Relaxed structures from a DFT study of these cases:
- bis(cyclopentadienyl)dimethylhafnium adsorbed on bare TiN(100)
- the reaction HfCp2Me2 → C12H15Hf* + H* (by C-H scission, with the H going to the surface's N; HfCp2Me2 = bis(cyclopentadienyl)dimethylhafnium) on bare TiN(100)
- the reaction HfCp2Me2 → Hf(C5H5)2Me* + Me* (HfCp2Me2 = bis(cyclopentadienyl)dimethylhafnium) on bare TiN(100)
- the reaction HfCp2Me2 → Hf(C5H5)Me2* + C5H5* (HfCp2Me2 = bis(cyclopentadienyl)dimethylhafnium) on bare TiN(100)

They can include metastable forms and reference structures, such as a clean host or a free molecule. Learned potentials proposed many of the starting structures, and made any amorphous part.

A slab (C12H16HfN52Ti52), relaxed in r2SCAN+rVV10 with the first 52 atoms held:
133
Lattice="10.77 0 0 0 10.77 0 0 0 27.5" pbc="T T F"
N 0 0 6
Ti 2.071 0.414 6
N 4.142 0.828 6
Ti 6.214 1.243 6
N 8.285 1.657 6
Ti 10.356 2.071 6
N 1.657 2.485 6
Ti 3.728 2.9 6
N 5.799 3.314 6
Ti 7.87 3.728 6
N 9.942 4.142 6
Ti 1.243 4.557 6
N 3.314 4.971 6
Ti 5.385 5.385 6
N 7.456 5.799 6
Ti 9.527 6.214 6
N 0.828 6.628 6
Ti 2.9 7.042 6
N 4.971 7.456 6
Ti 7.042 7.87 6
N 9.113 8.285 6
Ti 0.414 8.699 6
N 2.485 9.113 6
Ti 4.557 9.527 6
N 6.628 9.942 6
Ti 8.699 10.356 6
Ti 0 0 8.112
N 2.071 0.414 8.112
Ti 4.142 0.828 8.112
N 6.214 1.243 8.112
Ti 8.285 1.657 8.112
N 10.356 2.071 8.112
Ti 1.657 2.485 8.112
N 3.728 2.9 8.112
Ti 5.799 3.314 8.112
N 7.87 3.728 8.112
Ti 9.942 4.142 8.112
N 1.243 4.557 8.112
Ti 3.314 4.971 8.112
N 5.385 5.385 8.112
Ti 7.456 5.799 8.112
N 9.527 6.214 8.112
Ti 0.828 6.628 8.112
N 2.9 7.042 8.112
Ti 4.971 7.456 8.112
N 7.042 7.87 8.112
Ti 9.113 8.285 8.112
N 0.414 8.699 8.112
Ti 2.485 9.113 8.112
N 4.557 9.527 8.112
Ti 6.628 9.942 8.112
N 8.699 10.356 8.112
N 0.001 -0.001 10.243
Ti 2.071 0.415 10.234
N 4.142 0.828 10.243
Ti 6.207 1.24 10.233
N 8.283 1.657 10.243
Ti 10.358 2.06 10.233
N 1.657 2.485 10.236
Ti 3.731 2.889 10.234
N 5.8 3.312 10.242
Ti 7.871 3.727 10.227
N 9.942 4.14 10.241
Ti 1.244 4.555 10.225
N 3.315 4.968 10.242
Ti 5.386 5.382 10.225
N 7.457 5.799 10.241
Ti 9.527 6.216 10.224
N 0.828 6.629 10.242
Ti 2.9 7.042 10.226
N 4.97 7.458 10.241
Ti 7.041 7.871 10.226
N 9.112 8.286 10.242
Ti 0.411 8.709 10.232
N 2.485 9.113 10.235
Ti 4.555 9.538 10.231
N 6.63 9.942 10.243
Ti 8.705 10.358 10.232
Ti 8.283 1.658 12.238
Ti 1.656 2.489 12.224
Ti 5.8 3.314 12.237
Ti 9.94 4.146 12.235
Ti 3.314 4.974 12.237
Ti 7.457 5.799 12.236
Ti 0.828 6.626 12.236
Ti 4.973 7.454 12.235
Ti 9.111 8.282 12.237
Ti 2.486 9.108 12.223
Ti 6.631 9.942 12.238
Ti 4.144 0.826 12.278
Ti 0 10.768 12.277
N 2.071 0.414 12.36
N 6.219 1.244 12.392
N 10.355 2.081 12.385
N 3.725 2.91 12.384
N 7.871 3.729 12.394
N 1.242 4.557 12.399
N 5.386 5.385 12.394
N 9.526 6.213 12.395
N 2.9 7.041 12.4
N 7.042 7.869 12.394
N 0.417 8.689 12.385
N 4.558 9.516 12.384
N 8.695 10.354 12.391
H 0.201 0.965 14.523
H 3.574 1.636 14.498
H 0.573 9.96 14.506
H 3.949 10.63 14.512
C 0.347 0.064 15.132
C 3.807 0.763 15.122
H 1.356 3.293 15.308
H 2.752 8.293 15.294
H 4.765 0.97 15.61
H 10.162 10.628 15.628
C 1.508 2.879 16.297
C 2.629 8.71 16.286
Hf 2.082 0.412 16.531
H 3.688 3.163 16.615
H 0.455 8.447 16.661
H 4.687 9.377 16.797
H 10.24 2.194 16.861
C 2.738 2.811 16.986
C 1.417 8.789 17.006
C 0.512 2.302 17.117
C 3.65 9.279 17.079
C 2.511 2.172 18.225
C 1.681 9.427 18.239
C 1.127 1.86 18.308
C 3.069 9.729 18.285
H 3.253 1.981 18.985
H 0.961 9.625 19.017
H 0.632 1.388 19.141
H 3.59 10.199 19.104

A slab (C12H16HfN52Ti52), relaxed in r2SCAN+rVV10 with the first 52 atoms held:
133
Lattice="10.77 0 0 0 10.77 0 0 0 27.5" pbc="T T F"
N 0 0 6
Ti 2.071 0.414 6
N 4.142 0.828 6
Ti 6.214 1.243 6
N 8.285 1.657 6
Ti 10.356 2.071 6
N 1.657 2.485 6
Ti 3.728 2.9 6
N 5.799 3.314 6
Ti 7.87 3.728 6
N 9.942 4.142 6
Ti 1.243 4.557 6
N 3.314 4.971 6
Ti 5.385 5.385 6
N 7.456 5.799 6
Ti 9.527 6.214 6
N 0.828 6.628 6
Ti 2.9 7.042 6
N 4.971 7.456 6
Ti 7.042 7.87 6
N 9.113 8.285 6
Ti 0.414 8.699 6
N 2.485 9.113 6
Ti 4.557 9.527 6
N 6.628 9.942 6
Ti 8.699 10.356 6
Ti 0 0 8.112
N 2.071 0.414 8.112
Ti 4.142 0.828 8.112
N 6.214 1.243 8.112
Ti 8.285 1.657 8.112
N 10.356 2.071 8.112
Ti 1.657 2.485 8.112
N 3.728 2.9 8.112
Ti 5.799 3.314 8.112
N 7.87 3.728 8.112
Ti 9.942 4.142 8.112
N 1.243 4.557 8.112
Ti 3.314 4.971 8.112
N 5.385 5.385 8.112
Ti 7.456 5.799 8.112
N 9.527 6.214 8.112
Ti 0.828 6.628 8.112
N 2.9 7.042 8.112
Ti 4.971 7.456 8.112
N 7.042 7.87 8.112
Ti 9.113 8.285 8.112
N 0.414 8.699 8.112
Ti 2.485 9.113 8.112
N 4.557 9.527 8.112
Ti 6.628 9.942 8.112
N 8.699 10.356 8.112
N 0.002 0.001 10.24
Ti 2.084 0.405 10.245
N 4.143 0.828 10.245
Ti 6.205 1.241 10.232
N 8.284 1.656 10.242
Ti 10.359 2.072 10.225
N 1.658 2.484 10.24
Ti 3.73 2.887 10.229
N 5.799 3.313 10.241
Ti 7.871 3.728 10.226
N 9.942 4.143 10.24
Ti 1.243 4.559 10.223
N 3.314 4.971 10.242
Ti 5.385 5.382 10.224
N 7.455 5.799 10.24
Ti 9.526 6.214 10.226
N 0.829 6.629 10.241
Ti 2.899 7.055 10.229
N 4.97 7.458 10.242
Ti 7.039 7.87 10.223
N 9.114 8.286 10.241
Ti 0.424 8.701 10.231
N 2.485 9.114 10.245
Ti 4.544 9.537 10.244
N 6.625 9.941 10.242
Ti 8.698 10.356 10.222
Ti 10.762 0.003 12.23
Ti 8.284 1.658 12.236
Ti 1.653 2.49 12.23
Ti 5.801 3.317 12.235
Ti 9.941 4.142 12.236
Ti 3.314 4.972 12.233
Ti 7.457 5.799 12.236
Ti 0.827 6.625 12.235
Ti 4.975 7.452 12.233
Ti 9.113 8.283 12.234
Ti 6.635 9.938 12.233
Ti 4.148 0.836 12.283
Ti 2.479 9.106 12.283
N 2.061 0.421 12.39
N 6.224 1.246 12.378
N 10.355 2.072 12.398
N 3.726 2.911 12.377
N 7.871 3.729 12.393
N 1.242 4.557 12.394
N 5.386 5.385 12.395
N 9.526 6.213 12.393
N 2.901 7.032 12.378
N 7.043 7.869 12.394
N 0.402 8.696 12.377
N 4.566 9.521 12.387
N 8.699 10.356 12.395
H 4.75 0.178 14.539
H 3.439 1.421 14.545
H 3.309 8.775 14.548
H 1.68 9.555 14.539
C 4.21 0.922 15.145
C 2.419 9.018 15.148
H 0.837 1.234 15.165
H 4.94 1.681 15.44
H 1.967 8.068 15.447
C 1.098 1.063 16.202
H 4.792 7.754 16.197
H 6.283 9.982 16.192
H 2.446 2.772 16.652
H 0.038 9.934 16.667
Hf 3.174 10.451 16.693
C 5.569 9.697 16.949
C 1.953 1.87 16.983
C 4.785 8.526 16.952
C 0.684 10.737 16.99
C 3.968 8.547 18.11
C 5.241 10.448 18.105
C 1.292 0.087 18.26
C 2.08 1.269 18.255
H 5.663 0.633 18.381
H 3.245 7.795 18.39
C 4.267 9.725 18.831
H 2.667 1.644 19.079
H 1.172 10.175 19.088
H 3.811 10.033 19.759

A slab (C12H16HfN52Ti52), relaxed in r2SCAN+rVV10 with the first 52 atoms held:
133
Lattice="10.77 0 0 0 10.77 0 0 0 27.5" pbc="T T F"
N 0 0 6
Ti 2.071 0.414 6
N 4.142 0.828 6
Ti 6.214 1.243 6
N 8.285 1.657 6
Ti 10.356 2.071 6
N 1.657 2.485 6
Ti 3.728 2.9 6
N 5.799 3.314 6
Ti 7.87 3.728 6
N 9.942 4.142 6
Ti 1.243 4.557 6
N 3.314 4.971 6
Ti 5.385 5.385 6
N 7.456 5.799 6
Ti 9.527 6.214 6
N 0.828 6.628 6
Ti 2.9 7.042 6
N 4.971 7.456 6
Ti 7.042 7.87 6
N 9.113 8.285 6
Ti 0.414 8.699 6
N 2.485 9.113 6
Ti 4.557 9.527 6
N 6.628 9.942 6
Ti 8.699 10.356 6
Ti 0 0 8.112
N 2.071 0.414 8.112
Ti 4.142 0.828 8.112
N 6.214 1.243 8.112
Ti 8.285 1.657 8.112
N 10.356 2.071 8.112
Ti 1.657 2.485 8.112
N 3.728 2.9 8.112
Ti 5.799 3.314 8.112
N 7.87 3.728 8.112
Ti 9.942 4.142 8.112
N 1.243 4.557 8.112
Ti 3.314 4.971 8.112
N 5.385 5.385 8.112
Ti 7.456 5.799 8.112
N 9.527 6.214 8.112
Ti 0.828 6.628 8.112
N 2.9 7.042 8.112
Ti 4.971 7.456 8.112
N 7.042 7.87 8.112
Ti 9.113 8.285 8.112
N 0.414 8.699 8.112
Ti 2.485 9.113 8.112
N 4.557 9.527 8.112
Ti 6.628 9.942 8.112
N 8.699 10.356 8.112
N 0 0 10.241
Ti 2.071 0.414 10.227
N 4.143 0.829 10.241
Ti 6.214 1.247 10.224
N 8.284 1.659 10.243
Ti 10.355 2.07 10.227
N 1.656 2.486 10.241
Ti 3.728 2.9 10.226
N 5.799 3.315 10.243
Ti 7.869 3.74 10.233
N 9.941 4.143 10.243
Ti 1.24 4.556 10.224
N 3.315 4.971 10.242
Ti 5.396 5.387 10.237
N 7.456 5.798 10.243
Ti 9.516 6.213 10.237
N 0.827 6.627 10.242
Ti 2.903 7.042 10.225
N 4.972 7.456 10.236
Ti 7.044 7.857 10.237
N 9.113 8.284 10.236
Ti 0.414 8.698 10.228
N 2.486 9.113 10.242
Ti 4.557 9.528 10.228
N 6.629 9.94 10.239
Ti 8.7 10.353 10.227
Ti 0 0.001 12.238
Ti 4.141 0.829 12.237
Ti 8.285 1.66 12.237
Ti 1.657 2.485 12.237
Ti 5.797 3.31 12.239
Ti 9.945 4.141 12.238
Ti 3.311 4.969 12.234
Ti 0.833 6.627 12.235
Ti 4.965 7.46 12.23
Ti 9.117 8.289 12.23
Ti 2.483 9.113 12.239
Ti 6.629 9.946 12.229
Ti 7.458 5.786 12.291
N 2.071 0.414 12.392
N 6.213 1.242 12.397
N 10.357 2.071 12.392
N 3.727 2.899 12.393
N 7.873 3.718 12.385
N 1.244 4.556 12.392
N 5.375 5.383 12.388
N 9.537 6.216 12.386
N 2.899 7.042 12.39
N 7.039 7.884 12.38
N 0.416 8.699 12.39
N 4.557 9.528 12.394
N 8.698 10.356 12.395
H 7.305 6.62 14.31
H 4.773 6.72 14.795
H 9.579 7.716 14.768
H 6.681 5.117 15.078
H 8.444 5.46 15.08
C 7.445 5.895 15.134
H 5.348 9.341 15.084
H 8.075 9.924 15.161
C 4.869 7.265 15.725
C 9.302 8.154 15.719
C 5.196 8.631 15.885
C 8.494 9.294 15.933
Hf 7.154 7.377 16.804
C 4.722 6.694 17.007
C 9.671 7.631 16.976
H 10.255 6.739 17.143
H 4.512 5.657 17.216
C 5.229 8.906 17.276
C 8.382 9.484 17.335
H 5.423 9.867 17.726
H 7.855 10.287 17.825
C 4.938 7.709 17.966
C 9.109 8.456 17.976
H 6.676 5.169 18.496
H 8.41 5.519 18.518
C 7.415 5.976 18.533
H 4.908 7.583 19.038
H 9.203 8.312 19.041
H 7.305 6.456 19.512

A slab (C12H16HfN52Ti52), relaxed in r2SCAN+rVV10 with the first 52 atoms held:
133
Lattice="10.77 0 0 0 10.77 0 0 0 27.5" pbc="T T F"
N 0 0 6
Ti 2.071 0.414 6
N 4.142 0.828 6
Ti 6.214 1.243 6
N 8.285 1.657 6
Ti 10.356 2.071 6
N 1.657 2.485 6
Ti 3.728 2.9 6
N 5.799 3.314 6
Ti 7.87 3.728 6
N 9.942 4.142 6
Ti 1.243 4.557 6
N 3.314 4.971 6
Ti 5.385 5.385 6
N 7.456 5.799 6
Ti 9.527 6.214 6
N 0.828 6.628 6
Ti 2.9 7.042 6
N 4.971 7.456 6
Ti 7.042 7.87 6
N 9.113 8.285 6
Ti 0.414 8.699 6
N 2.485 9.113 6
Ti 4.557 9.527 6
N 6.628 9.942 6
Ti 8.699 10.356 6
Ti 0 0 8.112
N 2.071 0.414 8.112
Ti 4.142 0.828 8.112
N 6.214 1.243 8.112
Ti 8.285 1.657 8.112
N 10.356 2.071 8.112
Ti 1.657 2.485 8.112
N 3.728 2.9 8.112
Ti 5.799 3.314 8.112
N 7.87 3.728 8.112
Ti 9.942 4.142 8.112
N 1.243 4.557 8.112
Ti 3.314 4.971 8.112
N 5.385 5.385 8.112
Ti 7.456 5.799 8.112
N 9.527 6.214 8.112
Ti 0.828 6.628 8.112
N 2.9 7.042 8.112
Ti 4.971 7.456 8.112
N 7.042 7.87 8.112
Ti 9.113 8.285 8.112
N 0.414 8.699 8.112
Ti 2.485 9.113 8.112
N 4.557 9.527 8.112
Ti 6.628 9.942 8.112
N 8.699 10.356 8.112
N 0 0.001 10.237
Ti 2.075 0.404 10.233
N 4.143 0.827 10.242
Ti 6.214 1.241 10.227
N 8.285 1.655 10.242
Ti 10.356 2.071 10.223
N 1.657 2.483 10.242
Ti 3.728 2.897 10.224
N 5.799 3.314 10.241
Ti 7.87 3.73 10.224
N 9.941 4.144 10.241
Ti 1.243 4.558 10.226
N 3.313 4.972 10.241
Ti 5.384 5.386 10.227
N 7.455 5.801 10.242
Ti 9.524 6.223 10.233
N 0.828 6.629 10.235
Ti 2.897 7.052 10.232
N 4.972 7.457 10.243
Ti 7.048 7.873 10.232
N 9.113 8.285 10.244
Ti 0.414 8.699 10.233
N 2.485 9.113 10.244
Ti 4.551 9.525 10.233
N 6.627 9.941 10.244
Ti 8.701 10.346 10.232
Ti 10.769 0.006 12.226
Ti 4.143 0.828 12.238
Ti 8.284 1.659 12.235
Ti 1.657 2.487 12.236
Ti 5.799 3.313 12.236
Ti 9.94 4.139 12.234
Ti 3.316 4.968 12.234
Ti 7.454 5.798 12.237
Ti 0.829 6.626 12.224
Ti 4.973 7.457 12.238
Ti 6.627 9.941 12.239
Ti 9.113 8.285 12.278
Ti 2.485 9.113 12.278
N 2.068 0.424 12.387
N 6.213 1.244 12.394
N 10.355 2.073 12.394
N 3.729 2.9 12.394
N 7.87 3.728 12.394
N 1.243 4.556 12.398
N 5.385 5.383 12.394
N 9.53 6.203 12.384
N 2.901 7.031 12.384
N 7.037 7.868 12.392
N 0.414 8.698 12.359
N 4.561 9.529 12.392
N 8.698 10.366 12.387
H 9.578 7.434 14.503
H 2.384 8.157 14.5
H 9.452 9.238 14.554
H 1.8 9.869 14.551
H 1.03 5.688 14.92
C 9.474 8.315 15.149
C 2.14 9.01 15.146
H 8.5 8.241 15.646
H 3.068 9.321 15.64
C 0.965 6.003 15.955
H 9.381 0.232 16.187
H 1.241 0.743 16.221
H 9.58 5.714 16.419
H 3.059 6.583 16.423
Hf 0.469 8.437 16.547
C 10.566 6.004 16.748
C 2.038 6.462 16.75
C 0.699 0.153 16.944
C 10.086 10.655 16.927
C 0.139 6.481 18.031
C 1.532 6.766 18.033
C 9.786 9.827 18.037
C 1.26 10.262 18.064
H 8.812 9.436 18.29
H 2.303 10.263 18.343
C 0.215 9.605 18.75
H 10.235 6.597 18.866
H 2.104 7.139 18.869
H 0.318 9.015 19.648

A slab (C12H16HfN52Ti52, net moment 0.6 μB), relaxed in r2SCAN+rVV10 with the first 52 atoms held:
133
Lattice="10.77 0 0 0 10.77 0 0 0 27.5" pbc="T T F"
N 0 0 6
Ti 2.071 0.414 6
N 4.142 0.828 6
Ti 6.214 1.243 6
N 8.285 1.657 6
Ti 10.356 2.071 6
N 1.657 2.485 6
Ti 3.728 2.9 6
N 5.799 3.314 6
Ti 7.87 3.728 6
N 9.942 4.142 6
Ti 1.243 4.557 6
N 3.314 4.971 6
Ti 5.385 5.385 6
N 7.456 5.799 6
Ti 9.527 6.214 6
N 0.828 6.628 6
Ti 2.9 7.042 6
N 4.971 7.456 6
Ti 7.042 7.87 6
N 9.113 8.285 6
Ti 0.414 8.699 6
N 2.485 9.113 6
Ti 4.557 9.527 6
N 6.628 9.942 6
Ti 8.699 10.356 6
Ti 0 0 8.112
N 2.071 0.414 8.112
Ti 4.142 0.828 8.112
N 6.214 1.243 8.112
Ti 8.285 1.657 8.112
N 10.356 2.071 8.112
Ti 1.657 2.485 8.112
N 3.728 2.9 8.112
Ti 5.799 3.314 8.112
N 7.87 3.728 8.112
Ti 9.942 4.142 8.112
N 1.243 4.557 8.112
Ti 3.314 4.971 8.112
N 5.385 5.385 8.112
Ti 7.456 5.799 8.112
N 9.527 6.214 8.112
Ti 0.828 6.628 8.112
N 2.9 7.042 8.112
Ti 4.971 7.456 8.112
N 7.042 7.87 8.112
Ti 9.113 8.285 8.112
N 0.414 8.699 8.112
Ti 2.485 9.113 8.112
N 4.557 9.527 8.112
Ti 6.628 9.942 8.112
N 8.699 10.356 8.112
N 0.002 0.001 10.243
Ti 2.089 0.387 10.236
Ti 6.198 1.246 10.246
N 8.284 1.655 10.237
Ti 10.363 2.072 10.226
N 1.663 2.478 10.24
Ti 3.737 2.881 10.242
Ti 7.862 3.725 10.23
N 9.942 4.143 10.24
Ti 1.248 4.559 10.225
N 3.315 4.974 10.236
Ti 5.385 5.373 10.227
N 7.455 5.8 10.239
Ti 9.527 6.215 10.228
N 0.829 6.629 10.24
Ti 2.894 7.077 10.223
N 4.968 7.457 10.241
Ti 7.034 7.873 10.225
N 9.117 8.286 10.241
Ti 0.444 8.706 10.225
Ti 4.525 9.537 10.234
N 6.619 9.942 10.239
Ti 8.697 10.354 10.225
N 4.142 0.829 10.272
N 5.798 3.31 10.254
N 2.485 9.114 10.25
Ti 8.291 1.656 12.226
Ti 1.654 2.491 12.232
Ti 9.945 4.144 12.234
Ti 3.316 4.964 12.219
Ti 7.456 5.802 12.235
Ti 0.829 6.631 12.233
Ti 4.969 7.454 12.23
Ti 9.103 8.281 12.231
Ti 6.637 9.94 12.23
Ti 10.769 10.763 12.233
Ti 4.136 0.831 12.337
Ti 5.802 3.317 12.292
N 2.06 0.413 12.373
N 6.229 1.238 12.38
N 10.357 2.071 12.389
N 3.719 2.913 12.387
N 7.882 3.731 12.375
N 1.243 4.559 12.386
N 5.383 5.395 12.366
N 9.527 6.215 12.389
N 2.902 7.029 12.35
N 7.04 7.87 12.39
N 0.4 8.695 12.353
N 4.559 9.521 12.369
N 8.7 10.355 12.39
Ti 2.486 9.107 12.515
H 6.722 3.402 14.621
H 2.383 3.968 14.644
H 7.409 0.713 14.738
H 1.51 1.404 14.744
H 5.277 4.44 14.745
C 2.434 8.922 14.68
H 5.385 9.675 14.652
H 1.58 8.314 15.002
H 3.343 8.438 15.057
C 5.798 3.586 15.192
H 2.35 9.903 15.159
C 6.712 0.494 15.533
C 2.051 1.941 15.512
C 2.502 3.285 15.473
C 5.647 10.328 15.472
Hf 4.541 1.771 15.649
H 6.168 3.954 16.16
C 3.12 3.585 16.7
C 4.975 10.371 16.719
C 6.694 1.111 16.798
C 2.386 1.417 16.786
H 3.587 4.524 16.958
H 4.122 9.768 16.986
H 2.161 0.422 17.135
H 7.367 1.886 17.132
C 5.614 0.571 17.532
C 3.062 2.431 17.514
H 5.348 0.827 18.545
H 3.427 2.352 18.526

A slab (C12H16HfN52Ti52), relaxed in r2SCAN+rVV10 with the first 52 atoms held:
133
Lattice="10.77 0 0 0 10.77 0 0 0 27.5" pbc="T T F"
N 0 0 6
Ti 2.071 0.414 6
N 4.142 0.828 6
Ti 6.214 1.243 6
N 8.285 1.657 6
Ti 10.356 2.071 6
N 1.657 2.485 6
Ti 3.728 2.9 6
N 5.799 3.314 6
Ti 7.87 3.728 6
N 9.942 4.142 6
Ti 1.243 4.557 6
N 3.314 4.971 6
Ti 5.385 5.385 6
N 7.456 5.799 6
Ti 9.527 6.214 6
N 0.828 6.628 6
Ti 2.9 7.042 6
N 4.971 7.456 6
Ti 7.042 7.87 6
N 9.113 8.285 6
Ti 0.414 8.699 6
N 2.485 9.113 6
Ti 4.557 9.527 6
N 6.628 9.942 6
Ti 8.699 10.356 6
Ti 0 0 8.112
N 2.071 0.414 8.112
Ti 4.142 0.828 8.112
N 6.214 1.243 8.112
Ti 8.285 1.657 8.112
N 10.356 2.071 8.112
Ti 1.657 2.485 8.112
N 3.728 2.9 8.112
Ti 5.799 3.314 8.112
N 7.87 3.728 8.112
Ti 9.942 4.142 8.112
N 1.243 4.557 8.112
Ti 3.314 4.971 8.112
N 5.385 5.385 8.112
Ti 7.456 5.799 8.112
N 9.527 6.214 8.112
Ti 0.828 6.628 8.112
N 2.9 7.042 8.112
Ti 4.971 7.456 8.112
N 7.042 7.87 8.112
Ti 9.113 8.285 8.112
N 0.414 8.699 8.112
Ti 2.485 9.113 8.112
N 4.557 9.527 8.112
Ti 6.628 9.942 8.112
N 8.699 10.356 8.112
Ti 2.083 0.389 10.219
N 4.147 0.826 10.247
Ti 6.223 1.217 10.238
Ti 10.353 2.056 10.214
N 1.66 2.481 10.229
Ti 3.733 2.895 10.218
N 5.799 3.31 10.239
Ti 7.866 3.725 10.218
N 9.942 4.148 10.231
Ti 1.251 4.561 10.21
N 3.316 4.976 10.233
Ti 5.382 5.394 10.221
N 7.451 5.807 10.239
Ti 9.517 6.241 10.228
N 0.829 6.632 10.233
Ti 2.896 7.071 10.219
N 4.974 7.459 10.249
Ti 7.047 7.9 10.248
Ti 0.414 8.707 10.233
Ti 4.558 9.524 10.234
N 8.284 1.65 10.254
N 9.112 8.291 10.261
N 2.488 9.113 10.255
N 6.628 9.941 10.262
N 10.767 10.765 10.252
Ti 8.692 10.339 10.386
Ti 1.664 2.51 12.213
Ti 5.778 3.317 12.231
Ti 9.961 4.155 12.213
Ti 3.317 4.966 12.224
Ti 7.438 5.784 12.228
Ti 0.851 6.621 12.217
Ti 0.08 0.017 12.258
Ti 4.124 0.837 12.25
Ti 8.276 1.742 12.264
N 10.372 2.097 12.345
N 9.54 6.179 12.343
N 2.898 7.024 12.343
Ti 4.957 7.439 12.254
N 0.427 8.683 12.325
N 4.536 9.523 12.329
N 2.069 0.433 12.364
N 6.199 1.267 12.368
N 3.726 2.906 12.386
N 7.87 3.737 12.394
N 1.248 4.558 12.38
N 5.378 5.379 12.386
N 7.034 7.845 12.387
Ti 9.121 8.222 12.365
Ti 2.521 9.103 12.418
Ti 6.585 9.939 12.375
N 8.72 10.375 12.467
H 9.263 7.226 14.285
H 5.676 9.608 14.264
H 1.317 9.027 14.474
Hf 8.708 10.295 14.554
C 2.368 9.105 14.749
H 0.524 1.343 14.797
H 8.949 2.691 14.816
C 6.507 10.096 14.806
C 9.292 8.147 14.892
H 2.872 6.946 15.115
H 6.065 0.253 15.174
H 2.523 0.522 15.26
C 3.059 7.987 15.341
C 10.428 1.103 15.395
C 9.188 1.81 15.397
H 10.266 8.117 15.391
C 2.867 10.279 15.421
H 8.53 7.952 15.665
H 6.586 9.429 15.68
C 3.952 8.47 16.282
C 3.822 9.887 16.338
C 10.359 0.096 16.386
C 8.368 1.229 16.396
H 0.381 10.168 16.616
H 7.367 1.54 16.651
H 4.636 7.874 16.873
C 9.086 0.171 16.996
H 4.398 10.545 16.975
H 8.72 10.292 17.779
